Relaxed structures: Fm-3m Pt(111) on Pn-3m Cu2O(110)

11 cells of Pt(111) on 3 of Cu2O(110), with [2-31] along [1-11]; the film is strained by +5.0% and −1.5% in the plane and −2.1% along its normal. The learned potential PET-MAD placed the film on the substrate, for up to three pairs of terminations. DFT then relaxed up to 6 Å on each side of the interface, with the rest of the substrate held and the rest of the film rigid, and the same atoms of each slab alone.

The interface (Cu96O48Pt66), relaxed in r2SCAN+rVV10:
210
Lattice="4.2398 5.996 0 -8.4796 5.996 0 0 0 50.4" pbc="T T F"
Cu -2.422 3.002 7.551
Cu 1.818 3.002 7.551
Cu -2.422 8.998 7.551
O -4.191 3.002 8.204
O 0.049 3.002 8.204
O -6.235 6.001 8.233
O -1.995 6.001 8.233
O 2.245 6.001 8.233
O -4.191 8.998 8.204
Cu -0.877 1.411 8.361
Cu -5.115 4.595 8.366
Cu -0.875 4.595 8.366
Cu -5.117 7.407 8.361
Cu -0.877 7.407 8.361
Cu -5.115 10.591 8.366
Cu -7.337 6.001 9.68
Cu -3.097 6.001 9.68
Cu 1.143 6.001 9.68
Cu -3.316 2.997 9.866
Cu 0.923 2.997 9.866
Cu -3.316 8.993 9.866
Cu -1 1.518 11.223
O -2.087 3.004 11.246
Cu -5.236 4.486 11.217
Cu -0.996 4.486 11.217
O -8.429 6.001 11.18
O -4.189 6.001 11.18
O 0.05 6.001 11.18
Cu -5.24 7.514 11.223
Cu -1 7.514 11.223
O -6.327 9 11.246
O -2.087 9 11.246
Cu -5.236 10.482 11.217
Cu -3.18 2.998 12.702
Cu 1.06 2.998 12.702
Cu -7.42 5.996 12.702
Cu -3.18 5.996 12.702
Cu 1.06 5.996 12.702
Cu -3.18 8.994 12.702
Cu -1.06 1.499 14.201
O -4.24 2.998 14.201
O 0 2.998 14.201
Cu -5.3 4.497 14.201
Cu -1.06 4.497 14.201
Cu 3.18 4.497 14.201
O -6.36 5.996 14.201
O -2.12 5.996 14.201
O 2.12 5.996 14.201
Cu -5.3 7.495 14.201
Cu -1.06 7.495 14.201
O -4.24 8.994 14.201
Cu -3.18 2.998 15.7
Cu 1.06 2.998 15.7
Cu -7.42 5.996 15.7
Cu -3.18 5.996 15.7
Cu 1.06 5.996 15.7
Cu -3.18 8.994 15.7
O 0 0 17.199
Cu -1.06 1.499 17.199
O -2.12 2.998 17.199
O 2.12 2.998 17.199
Cu -5.3 4.497 17.199
Cu -1.06 4.497 17.199
Cu 3.18 4.497 17.199
O -4.24 5.996 17.199
O 0 5.996 17.199
Cu -5.3 7.495 17.199
Cu -1.06 7.495 17.199
O -2.12 8.994 17.199
Cu -3.18 2.998 18.698
Cu 1.06 2.998 18.698
Cu -7.42 5.996 18.698
Cu -3.18 5.996 18.698
Cu 1.06 5.996 18.698
Cu -3.18 8.994 18.698
Cu -1.06 1.499 20.197
O -4.24 2.998 20.197
O 0 2.998 20.197
Cu -5.3 4.497 20.197
Cu -1.06 4.497 20.197
Cu 3.18 4.497 20.197
O -6.36 5.996 20.197
O -2.12 5.996 20.197
O 2.12 5.996 20.197
Cu -5.3 7.495 20.197
Cu -1.06 7.495 20.197
O -4.24 8.994 20.197
Cu -3.18 2.998 21.695
Cu 1.06 2.998 21.695
Cu -7.42 5.996 21.695
Cu -3.18 5.996 21.695
Cu 1.06 5.996 21.695
Cu -3.18 8.994 21.695
O 0 0 23.194
Cu -1.06 1.499 23.194
O -2.12 2.998 23.194
O 2.12 2.998 23.194
Cu -5.3 4.497 23.194
Cu -1.06 4.497 23.194
Cu 3.18 4.497 23.194
O -4.24 5.996 23.194
O 0 5.996 23.194
Cu -5.3 7.495 23.194
Cu -1.06 7.495 23.194
O -2.12 8.994 23.194
Cu -3.18 2.998 24.694
Cu 1.06 2.998 24.694
Cu -7.42 5.996 24.694
Cu -3.18 5.996 24.694
Cu 1.06 5.996 24.694
Cu -3.18 8.994 24.694
O -6.226 5.945 26.049
Cu -5.185 4.424 26.11
Cu -1.004 4.534 26.12
O -2.048 6.047 26.133
O 2.201 6.004 26.13
Cu -5.224 7.495 26.108
Cu -0.995 1.517 26.163
O 0.041 3.029 26.225
Cu -0.957 7.523 26.18
O -4.158 8.996 26.24
Cu -5.225 10.493 26.151
O -4.071 2.968 26.318
Cu -7.494 5.97 27.381
Cu 0.902 5.971 27.43
Cu -3.315 5.841 27.454
Cu 1.192 3.012 27.666
Cu -3.167 2.879 27.945
Cu -3.38 8.758 27.902
O -4.823 5.538 28.478
O -0.406 5.881 28.711
O 4.101 5.973 28.812
Cu -5.33 7.319 28.849
O -6.238 8.881 29.128
Cu -5.796 4.136 29.309
Cu 3.13 4.462 29.294
Cu -1.169 1.394 29.365
Cu -1.319 4.422 29.414
Cu -1.511 7.211 29.376
O -2.266 2.847 29.552
O -2.646 8.653 29.579
Cu 1.016 5.929 29.946
Cu -3.709 5.537 29.979
Cu -7.152 6.32 29.956
Pt -5.361 6.636 31.687
Pt -3.046 8.188 31.7
Pt 0.445 1.746 31.817
Pt -2.257 2.761 31.756
Pt -4.826 3.934 31.776
Pt 0.19 4.423 31.803
Pt 2.565 6.04 31.788
Pt -0.25 7.204 31.794
Pt -5.694 9.325 31.774
Pt -2.317 5.512 31.863
Pt -3.324 10.885 31.888
Pt -3.584 6.778 33.938
Pt -0.514 2.97 34.03
Pt -3.18 4.046 34.027
Pt -5.87 5.136 34.036
Pt 1.445 7.322 34.023
Pt -6.301 7.838 34.02
Pt -1.289 8.419 33.996
Pt -3.985 9.467 34.032
Pt -0.115 0.221 34.066
Pt 1.831 4.581 34.052
Pt -0.833 5.702 34.095
Pt -1.157 1.477 36.224
Pt 1.151 3.095 36.226
Pt -1.543 4.2 36.229
Pt -4.219 5.301 36.196
Pt 0.805 5.838 36.234
Pt -6.922 6.367 36.228
Pt -1.937 6.934 36.22
Pt -4.624 7.996 36.2
Pt 0.37 8.561 36.213
Pt -2.316 9.642 36.216
Pt -5 10.721 36.234
Pt 0.478 1.617 38.405
Pt -2.22 2.707 38.405
Pt -4.918 3.797 38.405
Pt 0.092 4.343 38.405
Pt -2.606 5.433 38.405
Pt 2.405 5.978 38.405
Pt -5.304 6.523 38.405
Pt -0.293 7.068 38.405
Pt -2.991 8.158 38.405
Pt -5.689 9.248 38.405
Pt -3.376 10.884 38.405
Pt -0.586 2.851 40.601
Pt -3.284 3.941 40.601
Pt 1.727 4.486 40.601
Pt -5.982 5.031 40.601
Pt -0.971 5.576 40.601
Pt 4.039 6.121 40.601
Pt -3.67 6.666 40.601
Pt 1.341 7.211 40.601
Pt -6.368 7.756 40.601
Pt -1.357 8.302 40.601
Pt -4.055 9.392 40.601
Pt -1.274 1.345 42.832
Pt 1.039 2.981 42.832
Pt -1.659 4.071 42.832
Pt -4.357 5.161 42.832
Pt 0.653 5.706 42.832
Pt -7.055 6.251 42.832
Pt -2.045 6.796 42.832
Pt -4.743 7.886 42.832
Pt 0.268 8.432 42.832
Pt -2.43 9.522 42.832
Pt -5.128 10.612 42.832

The strained slab of Fm-3m Pt(111) alone (Pt66), relaxed in r2SCAN+rVV10:
66
Lattice="4.2398 5.996 0 -8.4796 5.996 0 0 0 25.6" pbc="T T F"
Pt 0.625 1.727 7.32
Pt -2.076 2.816 7.32
Pt -4.775 3.907 7.32
Pt 0.236 4.452 7.32
Pt -2.461 5.542 7.32
Pt 2.552 6.087 7.321
Pt -5.159 6.632 7.32
Pt -0.148 7.177 7.32
Pt -2.846 8.267 7.32
Pt -5.544 9.357 7.32
Pt -3.232 10.992 7.32
Pt -0.061 0.218 9.542
Pt -0.446 2.943 9.541
Pt -3.145 4.033 9.541
Pt 1.866 4.579 9.541
Pt -5.843 5.124 9.541
Pt -0.833 5.669 9.541
Pt -3.53 6.759 9.541
Pt 1.481 7.304 9.541
Pt -6.227 7.85 9.542
Pt -1.218 8.394 9.541
Pt -3.915 9.485 9.541
Pt -1.123 1.456 11.719
Pt 1.189 3.091 11.719
Pt -1.509 4.181 11.719
Pt -4.206 5.271 11.719
Pt 0.804 5.817 11.719
Pt -6.905 6.362 11.719
Pt -1.894 6.907 11.719
Pt -4.592 7.997 11.719
Pt 0.419 8.542 11.719
Pt -2.279 9.632 11.719
Pt -4.978 10.723 11.719
Pt 0.508 1.61 13.9
Pt -2.189 2.7 13.9
Pt -4.888 3.79 13.9
Pt 0.123 4.335 13.9
Pt -2.575 5.425 13.9
Pt 2.436 5.971 13.9
Pt -5.273 6.516 13.9
Pt -0.262 7.061 13.9
Pt -2.96 8.151 13.9
Pt -5.658 9.241 13.9
Pt -3.346 10.876 13.9
Pt -0.555 2.843 16.095
Pt -3.253 3.933 16.095
Pt 1.757 4.479 16.095
Pt -5.952 5.024 16.095
Pt -0.941 5.569 16.095
Pt 4.07 6.114 16.095
Pt -3.639 6.659 16.095
Pt 1.372 7.204 16.095
Pt -6.337 7.749 16.095
Pt -1.326 8.294 16.095
Pt -4.024 9.384 16.095
Pt -1.243 1.338 18.326
Pt 1.069 2.973 18.326
Pt -1.629 4.064 18.326
Pt -4.327 5.154 18.326
Pt 0.684 5.699 18.326
Pt -7.025 6.244 18.326
Pt -2.014 6.789 18.326
Pt -4.712 7.879 18.326
Pt 0.298 8.424 18.326
Pt -2.4 9.514 18.326
Pt -5.098 10.604 18.326
